Relaxed structures from a DFT study of a free-standing 1.77 nm thick (100) film of CoSi2 (Fm-3m); 13 atomic layers, both faces Si-terminated

They can include metastable forms, forms that only their symmetry keeps from distorting, and reference structures, such as a clean host or a free molecule. Many lattices were held, and may come from another functional.

A film (6 Co and 14 Si atoms), relaxed in PBEsol:
20
Lattice="3.757 0 0 0 3.757 0 0 0 30.9" pbc="T T F"
Si 1.878 0 7.491
Si 0 1.878 7.491
Co 1.878 1.878 8.801
Si 1.878 0 10.133
Si 0 1.878 10.133
Co 0 0 11.458
Si 1.878 0 12.798
Si 0 1.878 12.798
Co 1.878 1.878 14.124
Si 1.878 0 15.45
Si 0 1.878 15.45
Co 0 0 16.776
Si 1.878 0 18.102
Si 0 1.878 18.102
Co 1.878 1.878 19.442
Si 1.878 0 20.767
Si 0 1.878 20.767
Co 0 0 22.099
Si 1.878 0 23.409
Si 0 1.878 23.409

A film (6 Co and 14 Si atoms), relaxed in r2SCAN:
20
Lattice="3.757 0 0 0 3.757 0 0 0 30.9" pbc="T T F"
Si 1.878 0 7.501
Si 0 1.878 7.501
Co 1.878 1.878 8.801
Si 1.878 0 10.131
Si 0 1.878 10.131
Co 0 0 11.445
Si 1.878 0 12.793
Si 0 1.878 12.793
Co 1.878 1.878 14.121
Si 1.878 0 15.45
Si 0 1.878 15.45
Co 0 0 16.779
Si 1.878 0 18.107
Si 0 1.878 18.107
Co 1.878 1.878 19.455
Si 1.878 0 20.769
Si 0 1.878 20.769
Co 0 0 22.099
Si 1.878 0 23.399
Si 0 1.878 23.399
